Relaxed crystal structures

NaAuTe (P63/mmc), relaxed in r2SCAN+rVV10:
{"group": "P6_3/mmc", "cell": {"a": 4.651, "c": 8.244}, "sites": [["Na", "2a", 0, 0, 0], ["Au", "2d", "1/3", "2/3", 0.75], ["Te", "2c", "1/3", "2/3", 0.25]]}

Na3SbTe4 (I-43m), relaxed in r2SCAN+rVV10:
{"group": "I-43m", "cell": {"a": 7.983}, "sites": [["Na", "6b", 0, 0.5, 0.5], ["Sb", "2a", 0, 0, 0], ["Te", "8c", 0.1974, 0.1974, 0.1974]]}

NaSbTe2 (R-3m), relaxed in r2SCAN+rVV10:
{"group": "R-3m", "cell": {"a": 4.375, "c": 22.447}, "sites": [["Na", "3a", 0, 0, 0], ["Sb", "3b", 0, 0, 0.5], ["Te", "6c", 0, 0, 0.2453]]}

Na3PaTe4 (I-43m), relaxed in r2SCAN+rVV10:
{"group": "I-43m", "cell": {"a": 7.844}, "sites": [["Na", "6b", 0, 0.5, 0.5], ["Pa", "2a", 0, 0, 0], ["Te", "8c", 0.2144, 0.2144, 0.2144]]}

Na3BiTe4 (I-43m), relaxed in r2SCAN+rVV10:
{"group": "I-43m", "cell": {"a": 7.986}, "sites": [["Na", "6b", 0, 0.5, 0.5], ["Bi", "2a", 0, 0, 0], ["Te", "8c", 0.2058, 0.2058, 0.2058]]}

Na3VTe4 (I-43m), relaxed in r2SCAN+rVV10:
{"group": "I-43m", "cell": {"a": 7.835}, "sites": [["Na", "6b", 0, 0.5, 0.5], ["V", "2a", 0, 0, 0], ["Te", "8c", 0.1852, 0.1852, 0.1852]]}

Na2BeSiTe4 (I-42m), relaxed in r2SCAN+rVV10:
{"group": "I-42m", "cell": {"a": 8.092, "c": 6.532}, "sites": [["Na", "4c", 0, 0.5, 0], ["Be", "2a", 0, 0, 0], ["Si", "2b", 0, 0, 0.5], ["Te", "8i", 0.1667, 0.1667, 0.2461]]}
